Relaxed point defects in LiWMoP2O11 (Cm)

Each is one defect in a periodic cell, named by the atoms that it adds and removes. Nearby atoms may have rearranged, and its site needn't be the most stable one. Unless it was free, the lattice is the bulk crystal's, which may come from another functional.

One Mo vacancy (Li8Mo7O88P16W8, net moment 6 μB), relaxed in r2SCAN+U:
127
Lattice="8.1795 6.3827 0.0004 8.1795 -6.3827 0.0004 19.6939 0 -15.1365" pbc="T T T"
Li 27.885 6.202 -15.129
O 30.341 -3.049 -14.163
O 34.317 0.128 -14.213
O 30.252 3.341 -14.233
O 25.841 -1.164 -13.617
Mo 32.77 -0.043 -13.55
Mo 28.813 -3.2 -13.532
O 24.859 -2.063 -13.517
O 28.609 1.168 -13.494
O 24.736 2.08 -13.541
Mo 28.731 3.254 -13.494
O 20.327 -1.106 -13.43
O 20.646 1.277 -13.4
O 24.439 -4.419 -13.329
O 28.588 -1.252 -13.307
Li 24.302 0.327 -13.279
O 24.656 4.523 -13.278
O 30.765 -0.042 -12.868
O 22.616 -0.231 -12.815
O 26.807 3.319 -12.767
O 26.783 -3.549 -12.748
P 21.17 -0.037 -12.676
P 29.268 0.013 -12.698
P 25.301 3.153 -12.714
P 25.32 -3.404 -12.606
O 21.116 -3.165 -11.577
O 16.949 0.115 -11.634
O 25.219 0.085 -11.56
O 21.083 3.209 -11.613
O 24.806 -3.127 -11.208
O 20.681 0.063 -11.21
O 28.887 0.103 -11.217
O 24.855 3.175 -11.223
P 16.515 0.067 -10.159
P 24.703 0.059 -10.18
P 20.618 -3.145 -10.134
P 20.602 3.241 -10.147
O 19.124 -3.154 -10.02
O 15.015 0.065 -10.043
O 23.193 0.062 -10.004
O 19.108 3.263 -10.031
O 17.171 -1.157 -9.481
O 21.256 4.476 -9.473
O 21.261 -4.357 -9.394
O 21.264 -1.927 -9.414
O 25.297 -1.181 -9.373
O 17.162 1.284 -9.443
O 21.255 2.044 -9.415
W 17.093 -3.165 -9.29
W 21.221 0.047 -9.277
W 13.021 0.06 -9.266
O 25.304 1.258 -9.324
W 17.101 3.273 -9.223
O 15.484 -3.086 -8.701
O 11.414 0.044 -8.671
O 19.61 0.06 -8.677
O 15.494 3.213 -8.632
O 17.941 -3.112 -7.703
O 13.87 0.04 -7.688
O 22.046 0.052 -7.68
O 17.96 3.224 -7.662
Li 18.006 -6.262 -7.587
Li 13.982 -3.191 -7.52
Li 18.085 0.019 -7.518
Li 13.971 3.236 -7.491
O 20.417 -3.185 -6.693
O 16.324 0.053 -6.66
O 20.426 3.229 -6.652
O 24.496 0.005 -6.645
Mo 18.902 -3.135 -5.96
O 14.73 -4.313 -5.882
O 10.624 -1.145 -5.859
O 18.832 -1.131 -5.907
Mo 14.812 0.053 -5.923
Mo 22.981 0.055 -5.917
O 10.586 1.226 -5.869
Mo 18.916 3.224 -5.91
O 14.692 -1.95 -5.838
O 18.783 1.227 -5.847
O 14.705 2.063 -5.821
O 14.673 4.424 -5.792
O 16.89 -3.107 -5.272
O 12.787 0.076 -5.268
O 20.978 0.083 -5.27
P 11.283 0.052 -5.155
O 16.878 3.26 -5.229
P 15.393 -3.135 -5.137
P 19.473 0.042 -5.119
P 15.382 3.246 -5.1
O 11.22 -3.156 -3.983
O 7.212 0.093 -3.988
O 15.335 0.073 -3.985
O 11.236 3.241 -4.034
O 10.883 0.041 -3.653
O 19.052 0.001 -3.653
O 14.98 -3.161 -3.647
O 14.982 3.228 -3.591
P 6.659 0.036 -2.571
P 10.752 3.209 -2.589
P 10.775 -3.169 -2.525
O 5.17 -0.016 -2.54
P 14.864 0.049 -2.541
O 9.26 3.138 -2.459
O 9.271 -3.181 -2.377
O 13.365 0.008 -2.422
O 11.367 -1.89 -1.87
O 11.443 1.972 -1.914
O 11.44 -4.375 -1.835
O 7.333 -1.183 -1.842
O 15.548 -1.139 -1.812
O 7.24 1.232 -1.751
O 15.454 1.293 -1.804
O 11.36 4.413 -1.838
W 7.265 -3.134 -1.686
W 11.351 0.038 -1.745
W 7.211 3.247 -1.704
W 3.179 0.061 -1.648
O 13.787 -3.042 -1.191
O 9.761 0.093 -1.104
O 5.681 -3.076 -1.04
O 1.563 0.081 -1.045
O 4.08 -0.182 -0.189
Li 4.016 -2.308 -0.066
O 12.208 0.019 -0.079
Li 8.205 0.526 -0.112
O 8.057 3.207 -0.109
O 8.15 -3.147 -0.027

One O vacancy (Li8Mo8O87P16W8, net moment 2 μB), relaxed in r2SCAN+U:
127
Lattice="8.1795 6.3827 0.0004 8.1795 -6.3827 0.0004 19.6939 0 -15.1365" pbc="T T T"
Li 19.731 -0.006 -15.058
Li 23.846 -3.111 -15.006
Li 23.834 3.179 -15.03
O 30.251 -3.077 -14.222
O 34.332 0.11 -14.234
O 30.232 3.27 -14.202
Mo 28.748 -3.218 -13.471
O 24.857 -2.031 -13.523
Mo 32.826 0.016 -13.491
O 20.628 1.14 -13.473
O 28.59 1.147 -13.486
Mo 28.711 3.179 -13.476
O 28.475 -1.202 -13.385
O 24.555 2.034 -13.421
O 24.612 4.392 -13.423
O 24.462 -4.37 -13.333
O 20.274 -1.207 -13.345
Mo 24.438 -0.013 -13.327
O 30.745 -0.099 -12.896
O 26.784 -3.472 -12.77
O 22.554 -0.386 -12.756
O 26.734 3.134 -12.782
P 25.293 -3.233 -12.681
P 21.081 -0.084 -12.659
P 29.253 -0.028 -12.711
P 25.23 3.191 -12.67
O 21.083 -3.241 -11.561
O 16.992 -0.022 -11.578
O 21.111 3.159 -11.556
O 25.295 0.018 -11.469
O 24.864 -3.083 -11.202
O 28.891 0.042 -11.215
O 20.683 0.058 -11.181
O 24.812 3.208 -11.182
P 20.604 -3.171 -10.116
P 16.517 0.037 -10.131
P 24.725 0.043 -10.067
P 20.621 3.214 -10.111
O 19.108 -3.122 -10.001
O 15.019 0.081 -10.037
O 23.217 0.083 -10.029
O 19.126 3.271 -9.999
O 21.213 -4.383 -9.357
O 21.284 -1.948 -9.434
O 17.131 -1.174 -9.376
O 17.195 1.254 -9.447
O 21.232 2.001 -9.352
O 21.298 4.436 -9.429
O 25.293 -1.179 -9.279
W 13.019 0.019 -9.263
O 25.353 1.255 -9.31
W 17.098 -3.154 -9.234
W 21.212 0.019 -9.239
W 17.105 3.224 -9.249
O 11.412 -0.025 -8.67
O 15.491 3.159 -8.674
O 15.49 -3.165 -8.642
O 19.61 -0.014 -8.629
O 17.953 -3.134 -7.662
O 13.872 0.011 -7.691
O 22.076 0 -7.673
O 17.947 3.183 -7.67
Li 13.979 -3.211 -7.474
Li 9.874 0 -7.513
Li 18.079 -0.018 -7.481
Li 13.986 3.159 -7.485
O 20.425 -3.152 -6.657
O 16.328 0.029 -6.676
O 20.418 3.218 -6.659
O 24.517 0.027 -6.61
Mo 18.915 -3.183 -5.915
O 14.743 -2.021 -5.858
Mo 14.822 -0.008 -5.925
Mo 22.999 -0.01 -5.89
O 10.662 1.181 -5.888
O 18.826 1.175 -5.865
Mo 18.907 3.184 -5.918
O 14.736 4.362 -5.856
O 14.683 -4.383 -5.816
O 10.6 -1.186 -5.842
O 18.772 -1.182 -5.821
O 14.688 2.001 -5.81
O 12.812 -0.048 -5.279
O 20.978 -0.041 -5.256
O 16.894 -3.245 -5.247
O 16.892 3.15 -5.244
P 15.396 -3.207 -5.114
P 11.309 -0.006 -5.143
P 19.476 -0.004 -5.106
P 15.393 3.183 -5.107
O 11.239 -3.227 -3.992
O 7.197 -0.037 -3.957
O 15.37 -0.035 -4.005
O 11.244 3.181 -3.99
O 10.914 0.026 -3.653
O 14.987 -3.187 -3.623
O 19.065 0.024 -3.625
O 14.987 3.226 -3.617
P 14.878 0.005 -2.565
P 10.765 -3.177 -2.544
O 5.165 0.038 -2.496
P 6.663 0.002 -2.531
O 13.381 0.047 -2.468
P 10.764 3.201 -2.543
O 9.267 -3.117 -2.422
O 9.265 3.216 -2.428
O 11.453 -1.962 -1.863
O 15.549 1.217 -1.857
O 11.369 -4.393 -1.789
O 15.485 -1.207 -1.805
O 7.303 1.208 -1.776
O 11.387 1.977 -1.817
O 11.429 4.409 -1.828
W 7.253 -3.206 -1.674
O 7.248 -1.201 -1.724
W 3.182 0.007 -1.665
W 11.377 0.007 -1.71
W 7.249 3.203 -1.683
O 5.639 -3.267 -1.107
O 1.578 -0.036 -1.055
O 9.759 -0.039 -1.142
O 5.635 3.195 -1.108
O 8.084 -3.218 -0.087
O 4.084 0.004 -0.135
O 12.207 0.007 -0.129
O 8.077 3.194 -0.098
Li 8.294 -0.068 -0.041

One W vacancy (Li8Mo8O88P16W7), relaxed in r2SCAN+U:
127
Lattice="8.1795 6.3827 0.0004 8.1795 -6.3827 0.0004 19.6939 0 -15.1365" pbc="T T T"
Li 27.885 -6.252 -15.127
Li 23.829 -3.237 -15
Li 23.81 3.118 -15.046
O 30.268 -3.193 -14.197
O 34.348 -0.101 -14.207
O 26.14 -0.028 -14.197
O 30.261 3.083 -14.11
Mo 28.744 -3.233 -13.487
O 20.518 -1.27 -13.465
O 28.656 -1.171 -13.466
Mo 32.842 -0.036 -13.457
O 20.483 1.137 -13.528
O 24.605 -4.41 -13.418
O 24.55 -2.053 -13.373
Mo 24.639 -0.037 -13.423
O 24.533 1.983 -13.37
Mo 28.713 3.203 -13.443
O 24.472 4.348 -13.345
O 28.603 1.234 -13.226
O 22.632 -0.035 -12.852
O 26.749 -3.205 -12.787
O 30.811 0.048 -12.829
O 26.683 3.231 -12.799
P 25.246 -3.229 -12.657
P 21.117 -0.009 -12.66
P 29.314 -0.031 -12.654
P 25.187 3.173 -12.649
O 20.98 -3.099 -11.588
O 25.256 -0.051 -11.526
O 17.04 -0.018 -11.545
O 21.104 3.146 -11.524
O 20.63 -0.023 -11.27
O 24.81 -3.267 -11.176
O 28.943 -0.198 -11.177
O 24.778 3.15 -11.148
O 19.041 -3.479 -10.076
P 20.538 -3.198 -10.07
P 16.591 -0.073 -10.089
P 24.688 -0.033 -10.097
P 20.528 3.343 -10.139
O 19.056 3.414 -10.055
O 15.096 -0.13 -9.973
O 23.231 0.033 -10.014
O 21.286 -4.508 -9.605
Li 21.504 -0.347 -9.545
O 17.298 -1.289 -9.402
O 25.38 1.181 -9.358
W 17.167 -3.279 -9.268
O 25.327 -1.245 -9.325
O 17.208 1.143 -9.331
O 21.027 1.984 -9.256
O 21.327 4.373 -9.336
O 20.953 -2.061 -9.247
W 13.08 0.029 -9.223
W 17.034 3.174 -9.228
O 20.029 1.16 -8.965
O 15.439 3.13 -8.684
O 15.59 -3.223 -8.579
O 11.473 -0.028 -8.621
O 17.93 3.119 -7.656
O 18.091 -3.225 -7.622
O 13.926 0.021 -7.647
Li 17.994 0.381 -7.569
Li 18.03 6.108 -7.602
O 22.098 -0.021 -7.503
Li 14.023 -3.171 -7.424
O 16.375 -0.052 -6.616
O 24.582 0.001 -6.631
O 20.417 3.171 -6.628
O 20.505 -3.231 -6.488
Mo 22.974 -0.057 -6.065
Mo 18.938 -3.224 -5.945
O 10.637 -1.187 -5.86
Mo 14.857 -0.023 -5.881
O 18.836 1.1 -5.885
Mo 18.898 3.152 -5.9
O 14.706 -4.44 -5.77
O 14.719 -2.059 -5.802
O 10.683 1.218 -5.754
O 18.841 -1.294 -5.747
O 14.748 1.956 -5.738
O 14.781 4.399 -5.731
O 16.891 -3.25 -5.224
O 12.825 -0.047 -5.237
O 16.921 3.148 -5.217
P 15.398 -3.246 -5.078
O 20.988 -0.062 -5.143
P 11.33 -0.041 -5.097
P 19.503 -0.042 -5.07
P 15.413 3.164 -5.089
O 11.248 -3.236 -3.973
O 7.165 -0.004 -3.982
O 11.212 3.156 -4
O 15.372 -0.063 -3.944
O 14.99 -3.221 -3.575
O 10.907 -0.057 -3.617
O 19.018 0.002 -3.609
O 15.015 3.168 -3.582
P 6.67 -0.024 -2.568
P 10.767 -3.228 -2.525
P 14.868 -0.048 -2.509
P 10.76 3.159 -2.539
O 9.271 -3.228 -2.408
O 13.369 -0.051 -2.422
O 5.172 -0.02 -2.417
O 9.264 3.159 -2.393
O 11.418 -4.431 -1.785
O 11.41 -2.008 -1.803
O 15.501 -1.271 -1.771
O 7.301 -1.229 -1.781
O 7.3 1.199 -1.796
O 15.494 1.169 -1.762
O 11.408 1.938 -1.831
O 11.412 4.372 -1.829
W 7.245 -3.211 -1.673
W 3.181 -0.03 -1.66
W 11.353 -0.038 -1.663
W 7.268 3.139 -1.659
O 5.638 -3.228 -1.076
O 1.565 -0.037 -1.087
O 9.741 -0.028 -1.077
O 5.675 3.166 -1.029
O 8.098 -3.201 -0.086
O 4.017 -0.044 -0.089
O 12.201 -0.025 -0.091
Li 8.139 -0.271 -0.011
O 8.14 3.118 -0.025
